Relaxed structures from a DFT study of SiF2 adsorbed on bare Co(0001)

They can include metastable forms and reference structures, such as a clean host or a free molecule. Learned potentials proposed many of the starting structures, and made any amorphous part.

A slab (64 Co, 2 F and 1 Si atoms, net moment 114.8 μB), relaxed in r2SCAN+rVV10 with the first 32 atoms held:
67
Lattice="9.8533 0 0 -4.9267 8.5332 0 0 0 23" pbc="T T F"
Co 0 1.422 5
Co 2.463 1.422 5
Co 4.927 1.422 5
Co 7.39 1.422 5
Co -1.232 3.555 5
Co 1.232 3.555 5
Co 3.695 3.555 5
Co 6.158 3.555 5
Co -2.463 5.689 5
Co 0 5.689 5
Co 2.463 5.689 5
Co 4.927 5.689 5
Co -3.695 7.822 5
Co -1.232 7.822 5
Co 1.232 7.822 5
Co 3.695 7.822 5
Co 1.232 0.711 7.001
Co 3.695 0.711 7.001
Co 6.158 0.711 7.001
Co 8.622 0.711 7.001
Co 0 2.844 7.001
Co 2.463 2.844 7.001
Co 4.927 2.844 7.001
Co 7.39 2.844 7.001
Co -1.232 4.978 7.001
Co 1.232 4.978 7.001
Co 3.695 4.978 7.001
Co 6.158 4.978 7.001
Co -2.463 7.111 7.001
Co 0 7.111 7.001
Co 2.463 7.111 7.001
Co 4.927 7.111 7.001
Co -0.043 1.448 9.066
Co 2.417 1.447 9.066
Co 4.88 1.446 9.06
Co 7.346 1.45 9.061
Co -1.278 3.58 9.061
Co 1.191 3.58 9.059
Co 3.653 3.58 9.063
Co 6.12 3.578 9.074
Co -2.507 5.717 9.06
Co -0.045 5.713 9.065
Co 2.419 5.714 9.06
Co 4.884 5.713 9.063
Co -3.74 7.849 9.066
Co -1.275 7.847 9.06
Co 1.189 7.849 9.065
Co 3.654 7.845 9.058
Co 1.192 0.734 11.01
Co 3.656 0.735 10.983
Co 6.128 0.73 10.993
Co 8.573 0.716 11.02
Co -0.03 2.883 11.021
Co 2.415 2.869 10.991
Co 4.889 2.863 10.986
Co 7.359 2.862 11.011
Co -1.263 4.995 10.993
Co 1.193 4.989 10.988
Co 3.656 5 10.986
Co 6.123 5.001 10.986
Co -2.503 7.133 10.982
Co -0.036 7.131 10.983
Co 2.433 7.138 10.988
Co 4.881 7.139 10.99
Si -0.775 1.867 12.885
F 0.252 1.272 13.95
F 7.979 2.502 13.857

A slab (64 Co, 2 F and 1 Si atoms, net moment 103.1 μB), relaxed in rev-vdW-DF2 with the first 32 atoms held:
67
Lattice="9.8918 0 0 -4.9459 8.5665 0 0 0 23.0897" pbc="T T F"
Co 0 1.428 5.019
Co 2.473 1.428 5.019
Co 4.946 1.428 5.019
Co 7.419 1.428 5.019
Co -1.237 3.569 5.019
Co 1.237 3.569 5.019
Co 3.709 3.569 5.019
Co 6.182 3.569 5.019
Co -2.473 5.711 5.019
Co 0 5.711 5.019
Co 2.473 5.711 5.019
Co 4.946 5.711 5.019
Co -3.709 7.853 5.019
Co -1.237 7.853 5.019
Co 1.237 7.853 5.019
Co 3.709 7.853 5.019
Co 1.237 0.714 7.028
Co 3.709 0.714 7.028
Co 6.182 0.714 7.028
Co 8.656 0.714 7.028
Co 0 2.855 7.028
Co 2.473 2.855 7.028
Co 4.946 2.855 7.028
Co 7.419 2.855 7.028
Co -1.237 4.997 7.028
Co 1.237 4.997 7.028
Co 3.709 4.997 7.028
Co 6.182 4.997 7.028
Co -2.473 7.139 7.028
Co 0 7.139 7.028
Co 2.473 7.139 7.028
Co 4.946 7.139 7.028
Co 0.007 1.423 9.056
Co 2.483 1.422 9.06
Co 4.953 1.422 9.077
Co 7.425 1.423 9.074
Co -1.229 3.564 9.07
Co 1.245 3.563 9.07
Co 3.717 3.567 9.069
Co 6.189 3.563 9.073
Co -2.465 5.705 9.057
Co 0.008 5.706 9.07
Co 2.482 5.706 9.069
Co 4.955 5.705 9.071
Co -1.228 7.85 9.06
Co 1.246 7.846 9.069
Co 3.717 7.85 9.071
Co -3.697 7.85 9.072
Co 1.225 0.735 11.036
Co 3.707 0.707 11.019
Co 6.187 0.707 11.015
Co 8.664 0.713 11.016
Co 0.006 2.848 11.014
Co 2.474 2.849 11.013
Co 4.948 2.854 11.015
Co 7.424 2.853 11.016
Co -1.234 4.998 11.014
Co 1.24 4.993 11.01
Co 3.714 4.995 11.011
Co 6.191 4.997 11.016
Co -2.455 7.11 11.038
Co 0 7.133 11.013
Co 2.479 7.135 11.01
Co 4.953 7.136 11.021
Si -3.088 8.21 12.901
F 2.941 0.266 13.923
F -4.158 7.591 13.938

A slab (64 Co, 2 F and 1 Si atoms, net moment 105.1 μB), relaxed in vdW-DF2 with the first 32 atoms held:
67
Lattice="10.2031 0 0 -5.1016 8.8362 0 0 0 23.8165" pbc="T T F"
Co 0 1.472 5.178
Co 2.55 1.472 5.178
Co 5.102 1.472 5.178
Co 7.652 1.472 5.178
Co -1.276 3.681 5.178
Co 1.276 3.681 5.178
Co 3.826 3.681 5.178
Co 6.377 3.681 5.178
Co -2.55 5.891 5.178
Co 0 5.891 5.178
Co 2.55 5.891 5.178
Co 5.102 5.891 5.178
Co -3.826 8.1 5.178
Co -1.276 8.1 5.178
Co 1.276 8.1 5.178
Co 3.826 8.1 5.178
Co 1.276 0.736 7.25
Co 3.826 0.736 7.25
Co 6.377 0.736 7.25
Co 8.928 0.736 7.25
Co 0 2.945 7.25
Co 2.55 2.945 7.25
Co 5.102 2.945 7.25
Co 7.652 2.945 7.25
Co -1.276 5.155 7.25
Co 1.276 5.155 7.25
Co 3.826 5.155 7.25
Co 6.377 5.155 7.25
Co -2.55 7.363 7.25
Co 0 7.363 7.25
Co 2.55 7.363 7.25
Co 5.102 7.363 7.25
Co 0.015 1.464 9.353
Co 2.558 1.463 9.352
Co 5.113 1.467 9.362
Co 7.663 1.468 9.362
Co -1.266 3.674 9.358
Co 1.286 3.674 9.36
Co 3.837 3.677 9.355
Co 6.388 3.675 9.361
Co -2.539 5.889 9.353
Co 0.011 5.884 9.36
Co 2.562 5.884 9.358
Co 5.114 5.881 9.355
Co -3.807 8.098 9.371
Co -1.268 8.091 9.352
Co 1.288 8.092 9.355
Co 3.835 8.097 9.355
Co 3.841 0.735 11.349
Co 5.099 7.352 11.349
Co 6.387 0.728 11.359
Co 8.938 0.735 11.359
Co 1.271 0.751 11.423
Co 0.01 2.934 11.36
Co 2.554 2.937 11.354
Co 5.108 2.944 11.358
Co 7.664 2.943 11.363
Co 1.281 5.148 11.357
Co 3.833 5.148 11.355
Co -1.271 5.156 11.36
Co 6.39 5.152 11.357
Co -2.53 7.34 11.423
Co 0.005 7.355 11.355
Co 2.558 7.358 11.354
Si -3.172 8.471 13.322
F 3.019 0.262 14.36
F -4.259 7.839 14.358

The free adsorbate (2 F and 1 Si atoms), relaxed in rev-vdW-DF2:
3
pbc="F F F"
Si -0.633 0.221 0.149
F 0.253 0.457 -1.183
F 0.38 -0.678 1.034

The free adsorbate (2 F and 1 Si atoms), relaxed in vdW-DF2:
3
pbc="F F F"
Si -0.638 0.222 0.15
F 0.254 0.463 -1.196
F 0.383 -0.685 1.046
